Relaxed crystal structures

Cs2IrH5 (P4/mmm), relaxed in r2SCAN:
{"group": "P4/mmm", "cell": {"a": 6.652, "c": 3.626}, "sites": [["Cs", "2e", 0, 0.5, 0.5], ["Ir", "1a", 0, 0, 0], ["H", "1b", 0, 0, 0.5], ["H", "4j", 0.1786, 0.1786, 0]]}

Cs2RuH5 (C2/m), relaxed in r2SCAN:
{"group": "C2/m", "cell": {"a": 11.235, "b": 6.752, "c": 9.005, "beta": 117.17}, "sites": [["Cs", "4i", 0.7848, 0, 0.359], ["Cs", "4i", 0.374, 0, 0.1412], ["Ru", "4i", 0.0461, 0, 0.1573], ["H", "4i", 0.2024, 0, 0.3058], ["H", "8j", 0.0398, 0.1542, 0.2957], ["H", "8j", 0.0867, 0.141, 0.0078]]}

Cs2FeH5 (C2/m), relaxed in r2SCAN:
{"group": "C2/m", "cell": {"a": 11.091, "b": 6.672, "c": 8.645, "beta": 117.81}, "sites": [["Cs", "4i", 0.788, 0, 0.3699], ["Cs", "4i", 0.3715, 0, 0.1332], ["Fe", "4i", 0.0429, 0, 0.1461], ["H", "4i", 0.1956, 0, 0.2869], ["H", "8j", 0.0334, 0.1537, 0.2768], ["H", "8j", 0.0852, 0.1359, 0.0136]]}

K2FeH5 (C2/m), relaxed in r2SCAN:
{"group": "C2/m", "cell": {"a": 10.097, "b": 6.023, "c": 8.073, "beta": 117.66}, "sites": [["K", "4i", 0.788, 0, 0.37], ["K", "4i", 0.3717, 0, 0.1404], ["Fe", "4i", 0.0452, 0, 0.1555], ["H", "4i", 0.2115, 0, 0.3069], ["H", "8j", 0.0342, 0.1686, 0.2951], ["H", "8j", 0.0944, 0.1511, 0.0174]]}

K2FeH5 (Cm), relaxed in r2SCAN:
{"group": "Cm", "cell": {"a": 10.025, "b": 5.647, "c": 8.508, "beta": 114.37}, "sites": [["K", "2a", 0.639, 0, 0.919], ["K", "2a", 0.7996, 0, 0.4189], ["K", "2a", 0.2243, 0, 0.6892], ["K", "2a", 0.3914, 0, 0.1907], ["Fe", "2a", 0.9403, 0, 0.8263], ["Fe", "2a", 0.0416, 0, 0.1177], ["H", "2a", 0.1201, 0, -0.0256], ["H", "4b", 0.9188, 0.184, -0.0269], ["H", "2a", 0.7695, 0, 0.7031], ["H", "4b", 0.9599, 0.1952, 0.7022], ["H", "2a", 0.9514, 0, 0.2319], ["H", "2a", 0.1741, 0, 0.2903], ["H", "4b", 0.1064, 0.2405, 0.1845]]}

Na2FeH5 (Cm), relaxed in r2SCAN:
{"group": "Cm", "cell": {"a": 8.946, "b": 5.04, "c": 7.774, "beta": 113.68}, "sites": [["Na", "2a", 0.639, 0, 0.919], ["Na", "2a", 0.8108, 0, 0.4398], ["Na", "2a", 0.2282, 0, 0.6973], ["Na", "2a", 0.3965, 0, 0.1988], ["Fe", "2a", 0.942, 0, 0.8284], ["Fe", "2a", 0.0524, 0, 0.1413], ["H", "2a", 0.1402, 0, 0.9846], ["H", "4b", 0.9146, 0.205, 0.9838], ["H", "2a", 0.7545, 0, 0.6957], ["H", "4b", 0.9656, 0.216, 0.6957], ["H", "2a", 0.9562, 0, 0.2699], ["H", "2a", 0.2037, 0, 0.3234], ["H", "4b", 0.1201, 0.2688, 0.2149]]}

Cs2FeH5 (Cm), relaxed in r2SCAN:
{"group": "Cm", "cell": {"a": 11.111, "b": 6.214, "c": 9.116, "beta": 115.52}, "sites": [["Cs", "2a", 0.639, 0, 0.919], ["Cs", "2a", 0.795, 0, 0.404], ["Cs", "2a", 0.2192, 0, 0.6745], ["Cs", "2a", 0.3872, 0, 0.18], ["Fe", "2a", 0.9392, 0, 0.8256], ["Fe", "2a", 0.0343, 0, 0.1029], ["H", "2a", 0.1037, 0, 0.9689], ["H", "4b", 0.9233, 0.1674, 0.9664], ["H", "2a", 0.7823, 0, 0.7084], ["H", "4b", 0.9559, 0.1783, 0.7086], ["H", "2a", 0.956, 0, 0.2126], ["H", "2a", 0.1619, 0, 0.2588], ["H", "4b", 0.0916, 0.2175, 0.1726]]}

Cs2RuH5 (Cm), relaxed in r2SCAN:
{"group": "Cm", "cell": {"a": 11.334, "b": 6.323, "c": 9.445, "beta": 114.61}, "sites": [["Cs", "2a", 0.639, 0, 0.919], ["Cs", "2a", 0.7981, 0, 0.4062], ["Cs", "2a", 0.2241, 0, 0.6841], ["Cs", "2a", 0.387, 0, 0.1879], ["Ru", "2a", 0.9416, 0, 0.8274], ["Ru", "2a", 0.0421, 0, 0.1226], ["H", "2a", 0.113, 0, 0.9758], ["H", "4b", 0.9247, 0.1747, 0.9778], ["H", "2a", 0.784, 0, 0.7045], ["H", "4b", 0.9552, 0.1753, 0.7034], ["H", "2a", 0.9684, 0, 0.2417], ["H", "2a", 0.1725, 0, 0.2859], ["H", "4b", 0.097, 0.2312, 0.1928]]}
